Relaxed crystal structures

Cu5S4 (I-42m), relaxed in r2SCAN+rVV10:
{"group": "I-42m", "cell": {"a": 5.253, "c": 10.524}, "sites": [["Cu", "2a", 0, 0, 0], ["Cu", "4c", 0, 0.5, 0], ["Cu", "4e", 0, 0, 0.2475], ["S", "8i", 0.2446, 0.2446, 0.3728]]}

Cu5S4 (R3m), relaxed in r2SCAN+rVV10:
{"group": "R3m", "cell": {"a": 3.794, "c": 34.851}, "sites": [["S", "3a", 0, 0, 0], ["Cu", "3a", 0, 0, 0.3531], ["S", "3a", 0, 0, 0.4195], ["Cu", "3a", 0, 0, 0.7519], ["Cu", "3a", 0, 0, 0.1231], ["S", "3a", 0, 0, 0.1868], ["Cu", "3a", 0, 0, 0.519], ["Cu", "3a", 0, 0, 0.2539], ["S", "3a", 0, 0, 0.9392]]}

CuSn4S8 (F-43m), relaxed in r2SCAN+rVV10:
{"group": "F-43m", "cell": {"a": 10.439}, "sites": [["Cu", "4a", 0, 0, 0], ["Sn", "16e", 0.3782, 0.3782, 0.3782], ["S", "16e", 0.1268, 0.1268, 0.1268], ["S", "16e", 0.6248, 0.6248, 0.6248]]}

CuInSn3S8 (R3m), relaxed in r2SCAN+rVV10:
{"group": "R3m", "cell": {"a": 7.356, "c": 18.136}, "sites": [["Cu", "3a", 0, 0, 0], ["In", "3a", 0, 0, 0.3838], ["Sn", "9b", 0.5042, 0.4958, 0.8787], ["S", "3a", 0, 0, 0.1311], ["S", "9b", 0.1715, 0.8285, 0.9609], ["S", "3a", 0, 0, 0.6294], ["S", "9b", 0.8329, 0.1671, 0.8001]]}
